Relaxed point defects in Hf29TiN18O32 (Cm)

Each is one defect in a periodic cell, named by the atoms that it adds and removes. Nearby atoms may have rearranged, and its site needn't be the most stable one. Unless it was free, the lattice is the bulk crystal's, which may come from another functional.

One N vacancy (Hf29N17O32Ti, net moment 1 μB), relaxed in r2SCAN:
79
Lattice="0.0142 0 -10.5477 10.4162 0 10.5518 -5.2294 -10.0786 10.5456" pbc="T T T"
O 1.989 -1.989 -4.542
O -0.507 -3.925 -4.102
N -2.737 -6.052 -2.686
Hf -1.986 -4.028 -2.586
Hf 3.188 -1.99 -2.578
O -0.445 -4.05 -1.236
O 4.753 -2.016 -1.24
N -3.081 -8.057 -0.722
Hf 1.493 -4.028 -0.721
N 2.114 -2.006 -0.711
N 7.319 -0.002 -0.733
Hf -1.486 -4.022 0.718
Hf 3.748 -1.979 0.669
Hf 8.964 -0.009 0.708
O -1.974 -6.056 0.829
O 3.237 -4.011 0.812
O -4.722 -10.058 1.169
O 0.516 -4.014 1.199
O 5.726 -2.024 1.191
Ti -3.274 -10.069 2.649
O -2.384 -8.015 2.603
N 2.728 -6.034 2.597
O 2.798 -2.061 2.6
N 7.928 -0.01 2.622
Hf 1.989 -4.082 2.687
Hf 7.206 -1.999 2.696
O 0.435 -8.058 4.011
O 0.454 -4.101 4.031
O 5.643 -2.014 4.018
O -4.732 -10.016 4.11
N -2.085 -6.038 4.521
Hf -1.508 -3.985 4.548
N 3.108 -4.001 4.528
O -2.049 -10.067 4.597
Hf -1.473 -8.032 4.575
Hf 3.725 -6.047 4.565
Hf 3.736 -2.022 4.566
Hf -3.799 -10.073 5.964
O -3.214 -8.065 6.008
Hf 1.505 -8.144 5.973
O 2.013 -6.034 6.038
Hf 6.709 -6.023 5.977
Hf 1.473 -4.031 5.966
O 7.23 -4.018 6.024
Hf 6.637 -1.977 6.03
N 7.249 -0.046 6.011
O -0.525 -8.068 6.448
O 4.718 -6.027 6.47
O 4.635 -2.009 6.454
O 9.939 -0.065 6.517
N -2.761 -10.068 7.871
N 2.472 -8.043 7.877
N 2.438 -4.012 7.867
N 7.662 -2.055 7.896
Hf 8.383 -0.02 7.923
Hf -2.009 -8.079 7.957
Hf 3.205 -6.038 7.952
O -0.458 -8.06 9.307
O 4.761 -6.023 9.304
O 9.958 -0.003 9.303
Hf 1.499 -8.068 9.817
N 2.122 -6.034 9.823
Hf 6.695 -6.047 9.829
N 7.335 -4.048 9.836
Hf 6.701 -2.017 9.832
Hf -3.766 -10.068 9.863
Hf -1.473 -8.088 11.216
Hf 3.722 -6.042 11.249
O -1.937 -10.073 11.315
O 3.219 -8.062 11.337
O 8.423 -2.02 11.31
O 0.503 -8.046 11.733
O 5.72 -6.086 11.747
Hf 1.984 -8.075 13.234
Hf 7.198 -5.991 13.243
N 7.873 -4.025 13.16
O 5.656 -6.025 14.58
Hf 3.701 -10.063 15.108
N 3.117 -8.057 15.067
